Relaxed structures: P63/mmc Nb4AlC3(0001) on Cm AlGa3N4(010) [wurtzite (11-20)]

13 cells of Nb4AlC3(0001) on 2 of AlGa3N4(010), with [2-750] along [001]; the film is strained by +5.0% and −3.1% in the plane and −0.4% along its normal. The learned potential PET-MAD placed the film on the substrate, for up to three pairs of terminations. DFT then relaxed up to 6 Å on each side of the interface, with the rest of the substrate held and the rest of the film rigid, and the same atoms of each slab alone.

The interface (37 Al, 39 C, 72 Ga, 96 N and 52 Nb atoms), relaxed in r2SCAN+rVV10:
296
Lattice="-10.9508 0 0 -5.4764 -10.2742 0 0 0 43.2" pbc="T T F"
N -15.55 -9.629 6.96
N -10.075 -9.629 6.96
N -10.048 -4.421 7.002
N -4.573 -4.421 7.002
N -8.239 -1.91 7.016
N -2.764 -1.91 7.016
N -13.671 -7.058 7.068
N -8.196 -7.058 7.068
Ga -9.869 -7.825 7.224
Ga -4.394 -7.825 7.224
Ga -8.414 -5.245 7.209
Ga -2.938 -5.245 7.209
Al -9.859 -2.663 7.243
Al -4.383 -2.663 7.243
Ga -8.394 -0.103 7.212
Ga -2.919 -0.103 7.212
Ga -10.977 -10.272 8.528
Ga -5.502 -10.272 8.528
Ga -10.965 -5.12 8.529
Ga -5.49 -5.12 8.529
Ga -7.282 -2.554 8.54
Ga -1.807 -2.554 8.54
N -12.781 -9.584 8.569
N -7.306 -9.584 8.569
Al -12.762 -7.685 8.561
Al -7.287 -7.685 8.561
N -10.992 -7.071 8.579
N -5.516 -7.071 8.579
N -12.778 -4.493 8.57
N -7.302 -4.493 8.57
N -10.915 -1.951 8.593
N -5.44 -1.951 8.593
N -15.528 -9.641 10.149
N -10.052 -9.641 10.149
Ga -13.69 -10.26 10.186
Ga -8.214 -10.26 10.186
Ga -10.033 -7.693 10.186
Ga -4.557 -7.693 10.186
N -13.644 -7.101 10.167
N -8.168 -7.101 10.167
Ga -8.221 -5.138 10.18
Ga -2.745 -5.138 10.18
N -10.043 -4.46 10.154
N -4.568 -4.46 10.154
Al -10.03 -2.558 10.186
Al -4.554 -2.558 10.186
N -8.238 -1.939 10.162
N -2.763 -1.939 10.162
N -12.769 -9.585 11.742
N -7.293 -9.585 11.742
Al -12.774 -7.687 11.742
Al -7.298 -7.687 11.742
N -10.986 -7.069 11.742
N -5.511 -7.069 11.742
Ga -10.942 -5.117 11.742
Ga -5.466 -5.117 11.742
N -12.775 -4.5 11.742
N -7.3 -4.5 11.742
Ga -7.299 -2.556 11.742
Ga -1.824 -2.556 11.742
N -10.91 -1.962 11.742
N -5.435 -1.962 11.742
Ga -5.476 -0.001 11.742
Ga 0 -0.001 11.742
Ga -13.68 -10.254 13.323
Ga -8.204 -10.254 13.323
N -15.513 -9.637 13.323
N -10.038 -9.637 13.323
Ga -10.037 -7.693 13.323
Ga -4.562 -7.693 13.323
N -13.648 -7.099 13.323
N -8.173 -7.099 13.323
Ga -8.214 -5.138 13.323
Ga -2.738 -5.138 13.323
N -10.03 -4.448 13.323
N -4.555 -4.448 13.323
Al -10.036 -2.55 13.323
Al -4.56 -2.55 13.323
N -8.248 -1.932 13.323
N -2.773 -1.932 13.323
N -12.769 -9.585 14.904
N -7.293 -9.585 14.904
Al -12.774 -7.687 14.904
Al -7.298 -7.687 14.904
N -10.986 -7.069 14.904
N -5.511 -7.069 14.904
Ga -10.942 -5.117 14.904
Ga -5.466 -5.117 14.904
N -12.775 -4.5 14.904
N -7.3 -4.5 14.904
Ga -7.299 -2.556 14.904
Ga -1.824 -2.556 14.904
N -10.91 -1.962 14.904
N -5.435 -1.962 14.904
Ga -5.476 -0.001 14.904
Ga 0 -0.001 14.904
Ga -13.68 -10.254 16.485
Ga -8.204 -10.254 16.485
N -15.513 -9.637 16.485
N -10.038 -9.637 16.485
Ga -10.037 -7.693 16.485
Ga -4.562 -7.693 16.485
N -13.648 -7.099 16.485
N -8.173 -7.099 16.485
Ga -8.214 -5.138 16.485
Ga -2.738 -5.138 16.485
N -10.03 -4.448 16.485
N -4.555 -4.448 16.485
Al -10.036 -2.55 16.485
Al -4.56 -2.55 16.485
N -8.248 -1.932 16.485
N -2.773 -1.932 16.485
N -12.769 -9.585 18.065
N -7.293 -9.585 18.065
Al -12.774 -7.687 18.065
Al -7.298 -7.687 18.065
N -10.986 -7.069 18.065
N -5.511 -7.069 18.065
Ga -10.942 -5.117 18.065
Ga -5.466 -5.117 18.065
N -12.775 -4.5 18.065
N -7.3 -4.5 18.065
Ga -7.299 -2.556 18.065
Ga -1.824 -2.556 18.065
N -10.91 -1.962 18.065
N -5.435 -1.962 18.065
Ga -5.476 -0.001 18.065
Ga 0 -0.001 18.065
Ga -8.209 -10.269 19.599
N -15.511 -9.643 19.64
N -10.041 -9.639 19.642
Ga -10.043 -7.691 19.646
Ga -4.554 -7.701 19.617
N -13.65 -7.095 19.643
N -8.195 -7.077 19.608
Ga -8.225 -5.123 19.638
N -4.529 -4.449 19.624
Al -4.555 -2.558 19.632
N -2.758 -1.941 19.642
Ga -13.685 -10.255 19.664
Ga -13.666 -5.128 19.696
N -10.044 -4.441 19.657
Al -10.038 -2.54 19.685
N -8.248 -1.929 19.653
N -7.254 -9.548 21.119
Al -12.778 -7.687 21.211
Al -7.297 -7.661 21.154
N -11.012 -7.052 21.216
N -5.512 -7.044 21.164
Ga -10.94 -5.104 21.249
Ga -5.441 -5.103 21.194
N -7.284 -4.499 21.203
Ga -1.788 -2.562 21.227
N -5.453 -1.991 21.198
Ga -10.924 -0.005 21.241
Ga -5.532 -0.041 21.179
N -12.794 -9.596 21.28
N -12.762 -4.494 21.332
Ga -7.327 -2.557 21.251
N -10.889 -1.96 21.324
Ga -8.31 -10.186 22.545
N -15.433 -9.575 22.744
N -10.115 -9.604 22.719
Ga -4.508 -7.626 22.692
N -8.286 -7.105 22.671
Al -4.525 -2.636 22.75
N -2.806 -1.857 22.68
Ga -10.12 -7.684 22.802
N -13.604 -7.056 22.794
Ga -8.146 -5.15 22.791
N -9.996 -4.455 22.81
N -4.489 -4.525 22.764
Ga -13.653 -10.272 22.946
N -8.272 -1.936 22.861
Ga -13.608 -5.072 23.05
Al -10.08 -2.542 23.018
N -7.4 -9.746 24.186
Al -7.541 -7.796 24.221
N -5.72 -7.349 24.205
N -5.383 -2.022 24.234
Al -12.74 -7.693 24.307
Ga -5.353 -5.303 24.342
N -7.131 -4.573 24.281
Ga -5.253 -0.135 24.332
Ga -5.405 -9.447 24.413
Ga -7.244 -2.633 24.371
Ga -1.952 -1.566 24.371
Ga -10.414 -5.186 24.504
N -10.92 -7.15 24.57
N -12.813 -9.587 24.691
N -10.948 -2.145 24.774
N -13.193 -4.714 24.984
Nb -8.155 -9.926 26.386
Nb -12.047 -6.057 26.449
Nb -6.968 -4.466 26.431
Nb -1.813 -3.041 26.423
Nb -4.858 -2.019 26.375
Nb -11.18 -9.068 26.459
Nb -14.056 -8.557 26.488
Nb -5.986 -7.565 26.496
Nb -9.091 -6.839 26.468
Nb -3.812 -5.2 26.521
Nb -9.93 -3.573 26.514
Nb -10.696 -0.677 26.5
Nb -7.727 -1.159 26.575
C -7.741 -8.107 27.616
C -5.658 -5.734 27.624
C -8.619 -4.996 27.607
C -3.582 -3.334 27.569
C -6.5 -2.607 27.606
C -1.467 -1.02 27.6
C -4.385 -0.213 27.591
C -12.788 -9.648 27.723
C -4.826 -8.942 27.678
C -10.709 -7.357 27.68
C -13.663 -6.628 27.663
C -11.517 -4.218 27.695
C -9.4 -1.786 27.688
Nb -6.525 -9.454 28.909
Nb -9.443 -8.669 28.916
Nb -4.399 -7.072 28.931
Nb -7.345 -6.297 28.921
Nb -10.312 -5.529 28.923
Nb -5.25 -3.913 28.894
Nb -8.204 -3.157 28.909
Nb -3.132 -1.574 28.869
Nb -6.086 -0.759 28.925
Nb -14.521 -10.245 28.973
Nb -12.4 -7.873 28.962
Nb -13.255 -4.681 28.967
Nb -11.147 -2.327 28.964
C -8.21 -9.998 30.262
C -11.143 -9.203 30.275
C -14.109 -8.418 30.279
C -6.105 -7.626 30.258
C -9.045 -6.841 30.264
C -12.003 -6.033 30.275
C -3.997 -5.243 30.267
C -6.937 -4.467 30.258
C -9.891 -3.67 30.273
C -1.9 -2.88 30.261
C -4.833 -2.097 30.259
C -7.774 -1.303 30.274
C -10.747 -0.514 30.266
Nb -12.856 -9.75 31.586
Nb -4.854 -8.96 31.586
Nb -7.802 -8.169 31.586
Nb -10.75 -7.379 31.586
Nb -13.698 -6.589 31.586
Nb -5.696 -5.798 31.586
Nb -8.644 -5.008 31.586
Nb -11.592 -4.218 31.586
Nb -3.59 -3.427 31.586
Nb -6.538 -2.637 31.586
Nb -9.486 -1.847 31.586
Nb -1.483 -1.056 31.586
Nb -4.432 -0.266 31.586
C -6.55 -9.497 32.886
C -9.498 -8.707 32.886
C -12.446 -7.917 32.886
C -4.444 -7.126 32.886
C -7.392 -6.336 32.886
C -10.34 -5.546 32.886
C -13.289 -4.755 32.886
C -5.286 -3.965 32.886
C -8.234 -3.175 32.886
C -11.182 -2.384 32.886
C -3.18 -1.594 32.886
C -6.128 -0.804 32.886
C -9.076 -0.013 32.886
Nb -8.248 -10.035 34.052
Nb -11.197 -9.245 34.052
Nb -14.145 -8.454 34.052
Nb -6.142 -7.664 34.052
Nb -9.091 -6.874 34.052
Nb -12.039 -6.083 34.052
Nb -4.036 -5.293 34.052
Nb -6.984 -4.503 34.052
Nb -9.933 -3.712 34.052
Nb -1.93 -2.922 34.052
Nb -4.878 -2.132 34.052
Nb -7.827 -1.342 34.052
Nb -10.775 -0.551 34.052
Al -12.915 -9.789 36.252
Al -4.913 -8.999 36.252
Al -7.861 -8.209 36.252
Al -10.809 -7.418 36.252
Al -13.757 -6.628 36.252
Al -5.755 -5.838 36.252
Al -8.703 -5.047 36.252
Al -11.651 -4.257 36.252
Al -3.649 -3.467 36.252
Al -6.597 -2.676 36.252
Al -9.545 -1.886 36.252
Al -1.542 -1.096 36.252
Al -4.491 -0.305 36.252

The strained slab of P63/mmc Nb4AlC3(0001) alone (13 Al, 39 C and 52 Nb atoms), relaxed in r2SCAN+rVV10:
104
Lattice="-10.9508 0 0 -5.4764 -10.2742 0 0 0 23.04" pbc="T T F"
Nb -8.133 -9.936 6.647
Nb -11.081 -9.145 6.647
Nb -14.029 -8.355 6.647
Nb -6.027 -7.565 6.647
Nb -8.975 -6.774 6.647
Nb -11.923 -5.984 6.647
Nb -3.921 -5.194 6.647
Nb -6.869 -4.404 6.647
Nb -9.817 -3.613 6.647
Nb -1.814 -2.823 6.647
Nb -4.763 -2.033 6.647
Nb -7.711 -1.242 6.647
Nb -10.659 -0.452 6.647
C -12.783 -9.686 7.758
C -4.78 -8.896 7.758
C -7.728 -8.105 7.758
C -10.677 -7.315 7.758
C -13.625 -6.524 7.759
C -5.622 -5.734 7.759
C -8.57 -4.944 7.758
C -11.519 -4.154 7.758
C -3.516 -3.363 7.758
C -6.464 -2.573 7.758
C -9.412 -1.782 7.759
C -1.41 -0.992 7.759
C -4.358 -0.202 7.758
Nb -14.485 -10.225 9.084
Nb -6.483 -9.434 9.084
Nb -9.431 -8.644 9.084
Nb -12.379 -7.854 9.084
Nb -4.377 -7.064 9.084
Nb -7.325 -6.273 9.084
Nb -10.273 -5.483 9.084
Nb -13.221 -4.692 9.084
Nb -5.219 -3.902 9.084
Nb -8.167 -3.112 9.084
Nb -11.115 -2.321 9.084
Nb -3.113 -1.531 9.084
Nb -6.061 -0.741 9.084
C -8.179 -9.976 10.417
C -11.127 -9.185 10.417
C -14.075 -8.395 10.417
C -6.073 -7.604 10.417
C -9.021 -6.814 10.417
C -11.969 -6.024 10.417
C -3.966 -5.234 10.417
C -6.915 -4.443 10.417
C -9.863 -3.653 10.417
C -1.86 -2.862 10.417
C -4.808 -2.072 10.417
C -7.757 -1.282 10.417
C -10.705 -0.492 10.417
Nb -12.828 -9.729 11.733
Nb -4.825 -8.939 11.733
Nb -7.774 -8.149 11.733
Nb -10.722 -7.358 11.733
Nb -13.67 -6.568 11.733
Nb -5.667 -5.778 11.733
Nb -8.616 -4.987 11.733
Nb -11.564 -4.197 11.733
Nb -3.561 -3.407 11.733
Nb -6.51 -2.616 11.733
Nb -9.458 -1.826 11.733
Nb -1.455 -1.036 11.733
Nb -4.403 -0.245 11.733
C -14.524 -10.267 13.034
C -6.522 -9.477 13.034
C -9.47 -8.686 13.034
C -12.418 -7.896 13.034
C -4.416 -7.106 13.034
C -7.364 -6.315 13.034
C -10.312 -5.525 13.034
C -13.26 -4.735 13.034
C -5.258 -3.944 13.034
C -8.206 -3.154 13.034
C -11.154 -2.364 13.034
C -3.152 -1.574 13.034
C -6.1 -0.783 13.034
Nb -8.22 -10.015 14.2
Nb -11.168 -9.224 14.2
Nb -14.117 -8.434 14.2
Nb -6.114 -7.644 14.2
Nb -9.062 -6.853 14.2
Nb -12.011 -6.063 14.2
Nb -4.008 -5.273 14.2
Nb -6.956 -4.482 14.2
Nb -9.904 -3.692 14.2
Nb -1.902 -2.902 14.2
Nb -4.85 -2.111 14.2
Nb -7.798 -1.321 14.2
Nb -10.746 -0.531 14.2
Al -12.887 -9.769 16.4
Al -4.885 -8.979 16.4
Al -7.833 -8.188 16.4
Al -10.781 -7.398 16.4
Al -13.729 -6.607 16.4
Al -5.727 -5.817 16.4
Al -8.675 -5.027 16.4
Al -11.623 -4.237 16.4
Al -3.621 -3.446 16.4
Al -6.569 -2.656 16.4
Al -9.517 -1.865 16.4
Al -1.514 -1.075 16.4
Al -4.463 -0.285 16.4

The interface (37 Al, 39 C, 72 Ga, 96 N and 52 Nb atoms), relaxed in r2SCAN+rVV10:
296
Lattice="-10.9508 0 0 -5.4764 -10.2742 0 0 0 43.2" pbc="T T F"
N -15.55 -9.629 7.029
N -10.075 -9.629 7.029
N -13.671 -7.058 7.137
N -8.196 -7.058 7.137
N -10.048 -4.421 7.071
N -4.573 -4.421 7.071
N -8.239 -1.91 7.085
N -2.764 -1.91 7.085
Ga -9.869 -7.825 7.293
Ga -4.394 -7.825 7.293
Ga -8.414 -5.245 7.278
Ga -2.938 -5.245 7.278
Al -9.859 -2.663 7.312
Al -4.383 -2.663 7.312
Ga -8.394 -0.103 7.281
Ga -2.919 -0.103 7.281
Ga -10.977 -10.272 8.597
Ga -5.502 -10.272 8.597
N -12.781 -9.584 8.637
N -7.306 -9.584 8.637
Al -12.762 -7.685 8.63
Al -7.287 -7.685 8.63
N -10.992 -7.071 8.648
N -5.516 -7.071 8.648
Ga -10.965 -5.12 8.598
Ga -5.49 -5.12 8.598
N -12.778 -4.493 8.639
N -7.302 -4.493 8.639
Ga -7.282 -2.554 8.609
Ga -1.807 -2.554 8.609
N -10.915 -1.951 8.662
N -5.44 -1.951 8.662
N -15.528 -9.641 10.218
N -10.052 -9.641 10.218
N -13.644 -7.101 10.236
N -8.168 -7.101 10.236
Ga -8.221 -5.138 10.248
Ga -2.745 -5.138 10.248
N -10.043 -4.46 10.223
N -4.568 -4.46 10.223
N -8.238 -1.939 10.231
N -2.763 -1.939 10.231
Ga -13.69 -10.26 10.255
Ga -8.214 -10.26 10.255
Ga -10.033 -7.693 10.255
Ga -4.557 -7.693 10.255
Al -10.03 -2.558 10.255
Al -4.554 -2.558 10.255
N -12.769 -9.585 11.812
N -7.293 -9.585 11.812
Al -12.774 -7.687 11.812
Al -7.298 -7.687 11.812
N -10.986 -7.069 11.812
N -5.511 -7.069 11.812
Ga -10.942 -5.117 11.812
Ga -5.466 -5.117 11.812
N -12.775 -4.5 11.812
N -7.3 -4.5 11.812
Ga -7.299 -2.556 11.812
Ga -1.824 -2.556 11.812
N -10.91 -1.962 11.812
N -5.435 -1.962 11.812
Ga -5.476 -0.001 11.812
Ga 0 -0.001 11.812
Ga -13.68 -10.254 13.392
Ga -8.204 -10.254 13.392
N -15.513 -9.637 13.392
N -10.038 -9.637 13.392
Ga -10.037 -7.693 13.392
Ga -4.562 -7.693 13.392
N -13.648 -7.099 13.392
N -8.173 -7.099 13.392
Ga -8.214 -5.138 13.392
Ga -2.738 -5.138 13.392
N -10.03 -4.448 13.392
N -4.555 -4.448 13.392
Al -10.036 -2.55 13.392
Al -4.56 -2.55 13.392
N -8.248 -1.932 13.392
N -2.773 -1.932 13.392
N -12.769 -9.585 14.973
N -7.293 -9.585 14.973
Al -12.774 -7.687 14.973
Al -7.298 -7.687 14.973
N -10.986 -7.069 14.973
N -5.511 -7.069 14.973
Ga -10.942 -5.117 14.973
Ga -5.466 -5.117 14.973
N -12.775 -4.5 14.973
N -7.3 -4.5 14.973
Ga -7.299 -2.556 14.973
Ga -1.824 -2.556 14.973
N -10.91 -1.962 14.973
N -5.435 -1.962 14.973
Ga -5.476 -0.001 14.973
Ga 0 -0.001 14.973
Ga -13.68 -10.254 16.554
Ga -8.204 -10.254 16.554
N -15.513 -9.637 16.554
N -10.038 -9.637 16.554
Ga -10.037 -7.693 16.554
Ga -4.562 -7.693 16.554
N -13.648 -7.099 16.554
N -8.173 -7.099 16.554
Ga -8.214 -5.138 16.554
Ga -2.738 -5.138 16.554
N -10.03 -4.448 16.554
N -4.555 -4.448 16.554
Al -10.036 -2.55 16.554
Al -4.56 -2.55 16.554
N -8.248 -1.932 16.554
N -2.773 -1.932 16.554
N -12.769 -9.585 18.134
N -7.293 -9.585 18.134
Al -12.774 -7.687 18.134
Al -7.298 -7.687 18.134
N -10.986 -7.069 18.134
N -5.511 -7.069 18.134
Ga -10.942 -5.117 18.134
Ga -5.466 -5.117 18.134
N -12.775 -4.5 18.134
N -7.3 -4.5 18.134
Ga -7.299 -2.556 18.134
Ga -1.824 -2.556 18.134
N -10.91 -1.962 18.134
N -5.435 -1.962 18.134
Ga -5.476 -0.001 18.134
Ga 0 -0.001 18.134
Ga -8.204 -10.258 19.714
Ga -13.674 -10.248 19.726
N -15.503 -9.63 19.697
N -10.034 -9.635 19.702
Ga -10.03 -7.694 19.711
Ga -4.553 -7.689 19.71
N -13.644 -7.09 19.709
N -8.17 -7.094 19.704
Ga -8.213 -5.133 19.716
Ga -2.743 -5.13 19.719
N -10.033 -4.453 19.712
N -4.559 -4.448 19.713
Al -10.039 -2.553 19.706
Al -4.57 -2.547 19.728
N -8.25 -1.926 19.717
N -2.781 -1.933 19.704
Ga -10.945 -10.265 21.284
N -12.756 -9.573 21.314
N -7.28 -9.603 21.292
Al -12.754 -7.678 21.271
Al -7.267 -7.704 21.254
N -10.966 -7.067 21.302
N -5.484 -7.066 21.299
Ga -10.963 -5.125 21.278
Ga -5.471 -5.109 21.293
N -12.791 -4.5 21.317
N -7.301 -4.482 21.292
Ga -1.851 -2.559 21.288
Ga -7.307 -2.537 21.302
N -10.938 -1.964 21.267
N -5.454 -1.947 21.314
Ga -10.941 -0.009 21.263
N -15.476 -9.638 22.813
N -9.993 -9.595 22.81
N -13.64 -7.064 22.844
N -8.117 -7.094 22.814
N -10.012 -4.453 22.821
Al -10.062 -2.57 22.825
N -2.824 -1.96 22.848
Ga -13.645 -10.195 22.936
Ga -9.959 -7.663 22.873
Ga -4.531 -7.704 22.884
Ga -8.209 -5.146 22.863
Ga -2.768 -5.111 22.911
N -4.587 -4.424 22.874
Al -4.629 -2.519 22.947
N -8.306 -1.867 22.861
Ga -2.712 -0.019 22.89
Al -7.211 -7.758 24.329
Al -12.63 -7.567 24.309
N -7.209 -9.664 24.42
N -10.886 -6.959 24.444
Ga -10.869 -4.986 24.446
N -7.402 -4.439 24.435
Ga -7.439 -2.496 24.437
N -10.976 -2.128 24.386
Ga -10.845 -0.095 24.367
Ga -10.827 -10.109 24.452
N -12.724 -9.411 24.511
N -5.437 -7.095 24.463
Ga -5.502 -5.08 24.453
N -12.78 -4.637 24.545
Ga -1.957 -2.591 24.477
N -5.607 -1.814 24.473
Al -8.106 -4.471 26.194
Al -10.424 -2.575 26.168
Al -7.25 -10.023 26.3
Al -5.013 -7.368 26.311
Al -10.604 -6.956 26.323
Al -12.906 -9.467 26.409
Al -13.131 -5.194 26.355
Al -5.776 -1.784 26.4
Al -15.528 -10.149 26.621
Al -9.851 -9.58 26.628
Al -7.869 -7.147 26.635
Al -2.993 -2.304 26.634
Al -4.916 -4.537 26.679
Nb -10.215 -4.624 28.497
Nb -8.122 -2.25 28.492
Nb -6.395 -8.541 28.627
Nb -12.307 -6.968 28.564
Nb -7.236 -5.384 28.645
Nb -11.062 -1.423 28.63
Nb -11.492 -10.16 28.691
Nb -14.387 -9.308 28.733
Nb -9.391 -7.781 28.703
Nb -4.282 -6.163 28.705
Nb -2.216 -3.805 28.712
Nb -5.122 -2.967 28.735
Nb -3.052 -0.6 28.702
C -11.091 -8.289 29.849
C -13.98 -7.478 29.843
C -5.991 -6.706 29.844
C -8.957 -5.882 29.798
C -11.869 -5.149 29.795
C -6.873 -3.507 29.798
C -9.783 -2.773 29.765
C -7.714 -0.437 29.83
C -16.103 -9.873 29.862
C -8.089 -9.055 29.869
C -3.887 -4.328 29.889
C -1.791 -1.952 29.863
C -4.732 -1.146 29.892
Nb -12.754 -8.794 31.146
Nb -4.75 -8.02 31.134
Nb -7.687 -7.232 31.134
Nb -10.644 -6.434 31.105
Nb -13.583 -5.662 31.127
Nb -5.59 -4.867 31.135
Nb -8.55 -4.075 31.083
Nb -11.47 -3.29 31.104
Nb -6.454 -1.707 31.123
Nb -9.377 -0.929 31.116
Nb -1.369 -0.124 31.135
Nb -9.805 -9.607 31.158
Nb -3.48 -2.491 31.163
C -11.502 -10.149 32.464
C -14.45 -9.359 32.464
C -6.448 -8.569 32.464
C -9.396 -7.778 32.464
C -12.344 -6.988 32.464
C -4.341 -6.198 32.464
C -7.29 -5.407 32.464
C -10.238 -4.617 32.464
C -2.235 -3.827 32.464
C -5.183 -3.036 32.464
C -8.132 -2.246 32.464
C -11.08 -1.456 32.464
C -3.077 -0.665 32.464
Nb -16.155 -9.912 33.753
Nb -8.153 -9.122 33.753
Nb -11.101 -8.332 33.753
Nb -14.049 -7.542 33.753
Nb -6.047 -6.751 33.753
Nb -8.995 -5.961 33.753
Nb -11.943 -5.17 33.753
Nb -3.941 -4.38 33.753
Nb -6.889 -3.59 33.753
Nb -9.837 -2.8 33.753
Nb -1.835 -2.009 33.753
Nb -4.783 -1.219 33.753
Nb -7.731 -0.428 33.753
C -9.847 -9.649 35.117
C -12.795 -8.859 35.117
C -4.793 -8.068 35.117
C -7.741 -7.278 35.117
C -10.689 -6.488 35.117
C -13.637 -5.697 35.117
C -5.635 -4.907 35.117
C -8.583 -4.117 35.117
C -11.531 -3.326 35.117
C -3.529 -2.536 35.117
C -6.477 -1.746 35.117
C -9.425 -0.956 35.117
C -1.422 -0.165 35.117
Nb -11.547 -10.188 36.22
Nb -14.495 -9.398 36.22
Nb -6.492 -8.607 36.22
Nb -9.441 -7.817 36.22
Nb -12.389 -7.027 36.22
Nb -4.386 -6.237 36.22
Nb -7.334 -5.446 36.22
Nb -10.283 -4.656 36.22
Nb -2.28 -3.866 36.22
Nb -5.228 -3.075 36.22
Nb -8.176 -2.285 36.22
Nb -11.125 -1.494 36.22
Nb -3.122 -0.704 36.22

The strained slab of P63/mmc Nb4AlC3(0001) alone (13 Al, 39 C and 52 Nb atoms), relaxed in r2SCAN+rVV10:
104
Lattice="-10.9508 0 0 -5.4764 -10.2742 0 0 0 23.04" pbc="T T F"
Al -9.768 -9.517 6.604
Al -12.714 -8.724 6.604
Al -4.714 -7.936 6.603
Al -7.661 -7.145 6.604
Al -10.609 -6.355 6.604
Al -13.557 -5.566 6.603
Al -5.555 -4.773 6.604
Al -8.504 -3.983 6.603
Al -11.45 -3.193 6.604
Al -3.45 -2.402 6.604
Al -6.396 -1.614 6.604
Al -9.346 -0.824 6.604
Al -1.342 -0.031 6.604
Nb -11.476 -10.077 8.834
Nb -14.424 -9.286 8.833
Nb -6.422 -8.496 8.834
Nb -9.37 -7.706 8.834
Nb -12.318 -6.915 8.834
Nb -4.315 -6.125 8.834
Nb -7.264 -5.335 8.834
Nb -10.212 -4.544 8.834
Nb -2.209 -3.754 8.833
Nb -5.158 -2.964 8.834
Nb -8.106 -2.173 8.834
Nb -11.054 -1.383 8.834
Nb -3.051 -0.593 8.834
C -16.125 -9.819 10.02
C -8.123 -9.029 10.02
C -11.071 -8.239 10.02
C -14.019 -7.448 10.02
C -6.016 -6.658 10.02
C -8.965 -5.868 10.02
C -11.913 -5.077 10.02
C -3.91 -4.287 10.02
C -6.859 -3.497 10.02
C -9.807 -2.706 10.02
C -1.804 -1.916 10.02
C -4.752 -1.125 10.02
C -7.701 -0.335 10.02
Nb -9.82 -9.56 11.313
Nb -12.768 -8.77 11.313
Nb -4.766 -7.979 11.313
Nb -7.714 -7.189 11.313
Nb -10.662 -6.399 11.313
Nb -13.611 -5.608 11.313
Nb -5.608 -4.818 11.313
Nb -8.556 -4.027 11.313
Nb -11.504 -3.237 11.313
Nb -3.502 -2.447 11.313
Nb -6.45 -1.657 11.313
Nb -9.398 -0.866 11.313
Nb -1.395 -0.076 11.313
C -11.519 -10.106 12.644
C -14.467 -9.315 12.644
C -6.464 -8.525 12.644
C -9.412 -7.735 12.644
C -12.361 -6.944 12.644
C -4.358 -6.154 12.644
C -7.306 -5.364 12.644
C -10.255 -4.573 12.644
C -2.252 -3.783 12.644
C -5.2 -2.993 12.644
C -8.148 -2.203 12.644
C -11.097 -1.412 12.644
C -3.094 -0.622 12.644
Nb -16.172 -9.869 13.934
Nb -8.17 -9.079 13.934
Nb -11.118 -8.288 13.934
Nb -14.066 -7.498 13.934
Nb -6.064 -6.707 13.934
Nb -9.012 -5.917 13.934
Nb -11.96 -5.127 13.934
Nb -3.957 -4.337 13.934
Nb -6.906 -3.546 13.934
Nb -9.854 -2.756 13.934
Nb -1.851 -1.966 13.934
Nb -4.8 -1.175 13.934
Nb -7.748 -0.385 13.934
C -9.864 -9.605 15.298
C -12.812 -8.815 15.298
C -4.809 -8.025 15.298
C -7.758 -7.234 15.298
C -10.706 -6.444 15.298
C -13.654 -5.654 15.298
C -5.652 -4.864 15.298
C -8.6 -4.073 15.298
C -11.548 -3.283 15.298
C -3.545 -2.493 15.298
C -6.494 -1.702 15.298
C -9.442 -0.912 15.298
C -1.439 -0.121 15.298
Nb -11.563 -10.145 16.401
Nb -14.512 -9.354 16.401
Nb -6.509 -8.564 16.401
Nb -9.457 -7.774 16.401
Nb -12.405 -6.983 16.401
Nb -4.403 -6.193 16.401
Nb -7.351 -5.402 16.401
Nb -10.299 -4.612 16.401
Nb -2.297 -3.822 16.401
Nb -5.245 -3.032 16.401
Nb -8.193 -2.241 16.401
Nb -11.141 -1.451 16.401
Nb -3.139 -0.661 16.401
